Relaxed surfaces of HfBa2Cu2S5 (C2/m)

Miller indices refer to the conventional cell with roughly a = 13.5 Å, b = 3.9 Å, c = 9.3 Å, beta = 115.5°. A slab's termination, or an adsorbate's site, needn't be the most stable one. Unless it was free, the lattice is the bulk crystal's, which may come from another functional.

A (31-1) slab (8 Ba, 8 Cu, 4 Hf and 20 S atoms), relaxed in r2SCAN:
40
Lattice="8.9351 0 0 3.4455 8.3539 0 0 0 26.8859" pbc="T T F"
Cu 2.454 0.047 8.528
S 3.126 2.142 8.491
Ba 4.531 4.841 8.548
S 7.036 6.517 8.569
S 3.71 8.306 8.988
S 7.292 2.905 9.229
Ba 9.457 8.211 9.255
Hf 9.713 2.335 9.391
S 10.333 5.014 9.453
Cu 8.049 4.978 9.986
Cu 3.347 2.357 10.817
Ba 5.504 7.21 11.502
S 4.22 4.38 11.589
S 4.501 0.645 11.82
S 1.198 2.318 11.791
Hf 10.654 4.979 11.944
S 8.142 5.315 12.305
S 11.238 7.425 12.323
Ba 6.876 2.421 12.395
Cu 9.032 7.337 12.997
Cu 4.246 4.808 13.889
Ba 2.956 1.37 14.491
S 2.04 4.72 14.563
S 5.137 6.83 14.581
Hf 11.56 7.166 14.942
S 8.635 1.473 15.095
S 5.332 3.146 15.065
S 9.058 7.764 15.297
Ba 7.774 4.935 15.384
Cu 6.486 1.434 16.069
Cu 5.23 7.167 16.9
S 2.945 7.13 17.433
Hf 9.055 1.456 17.495
Ba 3.822 3.934 17.631
S 2.541 0.886 17.657
S 9.568 3.839 17.897
S 6.242 5.627 18.317
Ba 8.747 7.304 18.338
S 6.707 1.649 18.395
Cu 7.379 3.744 18.357

A (10-1) slab (6 Ba, 6 Cu, 3 Hf and 15 S atoms), relaxed in r2SCAN:
30
Lattice="3.9399 0 0 0 12.6876 0 0 0 28.9785" pbc="T T F"
Cu 0 6.303 8.296
S 1.97 7.299 8.629
S 0 4.1 8.686
S 1.97 11.496 9.863
Hf 1.97 5.081 10.043
Ba 0 1.094 10.081
Ba 0 9.181 10.294
S 1.97 3.001 11.509
S 0 6.176 11.514
Cu 0 3.989 12.211
Cu 1.97 11.565 12.165
S 1.97 9.398 13.05
S 0 12.503 13.079
Ba 1.97 6.354 14.257
S 0 4.041 14.489
Hf 0 10.384 14.489
Ba 1.97 1.728 14.721
S 0 8.266 15.9
S 1.97 11.371 15.928
Cu 0 4.092 16.768
Cu 1.97 9.204 16.813
S 0 1.905 17.465
S 1.97 5.08 17.469
Ba 0 11.587 18.684
Hf 1.97 3.001 18.936
Ba 0 6.988 18.898
S 1.97 9.273 19.116
S 1.97 0.782 20.35
S 0 3.981 20.293
Cu 0 1.778 20.683

A (51-3) slab (10 Ba, 10 Cu, 5 Hf and 25 S atoms), relaxed in r2SCAN:
50
Lattice="8.9351 0 0 -0.0291 11.9896 0 0 0 24.9924" pbc="T T F"
S 7.47 8.359 7.797
Ba 3.883 0.039 8.025
S 0.59 11.384 8.019
S 5.155 2.747 8.078
Cu 7.483 10.505 8.353
Ba 7.069 5.091 8.585
S 3.245 9.173 8.649
Hf 0.782 8.738 8.786
S 1.033 6.295 9.146
Cu 3.105 7.06 9.179
Cu 6.358 1.959 9.862
S 6.382 11.619 9.925
S 8.607 2.661 9.995
Ba 2.918 3.485 10.028
S 4.66 5.933 10.231
Hf 0.011 0.164 10.332
Ba 6.074 8.516 10.747
Cu 2.51 10.115 10.686
S 2.526 0.458 10.808
S 0.268 9.519 11.046
S 5.581 2.835 12.016
S 7.77 5.798 12.135
Cu 5.546 5.14 12.22
Ba 2.017 6.607 12.229
Hf 8.066 3.235 12.496
S 3.584 9.229 12.496
Cu 1.651 1.329 12.772
Ba 5.152 11.852 12.763
S 8.363 0.671 12.857
S 1.617 3.634 12.976
S 6.901 8.94 13.946
S 4.672 6.011 14.185
Ba 1.095 9.943 14.246
Cu 4.659 8.344 14.307
Hf 7.187 6.305 14.661
S 2.538 0.536 14.761
Ba 4.28 2.985 14.965
S 7.526 3.808 14.998
Cu 0.84 4.51 15.131
S 0.786 6.84 15.068
S 6.165 0.174 15.846
Cu 4.063 11.399 15.813
Hf 6.386 9.721 16.207
S 3.923 9.286 16.343
Ba 0.129 1.379 16.407
Cu 8.62 7.953 16.639
S 2.043 3.722 16.914
Ba 3.315 6.43 16.967
S 6.579 7.074 16.973
S 8.634 10.1 17.195
